Relaxed point defects in Ba3GaGe3 (Imm2)

Each is one defect in a periodic cell, named by the atoms that it adds and removes. Nearby atoms may have rearranged, and its site needn't be the most stable one. Unless it was free, the lattice is the bulk crystal's, which may come from another functional.

One Ga vacancy (Ba24Ga7Ge24), relaxed in r2SCAN:
55
Lattice="-8.5892 5.0703 0 17.1783 0 0 0 0 -19.7787" pbc="T T T"
Ba 0 0.001 -19.762
Ba 4.295 0 -19.752
Ba 12.884 0 -19.752
Ba 0 5.069 -19.762
Ge -2.162 2.535 -18.937
Ge 2.162 2.535 -18.937
Ge 6.452 2.535 -18.855
Ge 10.726 2.535 -18.855
Ge 0 2.535 -17.469
Ge 4.308 2.535 -17.386
Ge 8.589 2.535 -17.402
Ge 12.871 2.535 -17.386
Ba 2.116 0.098 -16.229
Ba 15.063 0.098 -16.229
Ba -2.116 4.972 -16.229
Ba 2.116 4.972 -16.229
Ga 4.354 2.535 -14.854
Ga 8.589 2.535 -14.923
Ga 12.824 2.535 -14.854
Ge 6.498 2.535 -13.584
Ge 10.681 2.535 -13.584
Ge -2.285 2.535 -13.511
Ge 2.285 2.535 -13.511
Ba 0 0.207 -12.677
Ba 0 4.863 -12.677
Ba 4.295 0 -12.484
Ba 12.884 0 -12.484
Ba -2.172 2.535 -9.866
Ba 2.172 2.535 -9.866
Ba 6.458 2.535 -9.912
Ba 10.721 2.535 -9.912
Ge 4.295 0 -8.988
Ge 8.589 0.012 -9.045
Ge 12.884 0 -8.988
Ge 8.589 5.059 -9.045
Ge 6.449 0.01 -7.539
Ge 10.73 0.01 -7.539
Ge -6.449 5.06 -7.539
Ge 6.449 5.06 -7.539
Ba -4.296 2.535 -6.379
Ba 0 2.535 -6.393
Ba 4.296 2.535 -6.379
Ba 8.589 2.535 -6.385
Ga 6.449 0.005 -5.023
Ga 10.73 0.005 -5.023
Ga -6.449 5.066 -5.023
Ga 6.449 5.066 -5.023
Ge 4.295 0 -3.666
Ge 8.589 0.007 -3.652
Ge 12.884 0 -3.666
Ge 8.589 5.064 -3.652
Ba -2.153 2.535 -2.678
Ba 2.153 2.535 -2.678
Ba 6.44 2.535 -2.661
Ba 10.738 2.535 -2.661
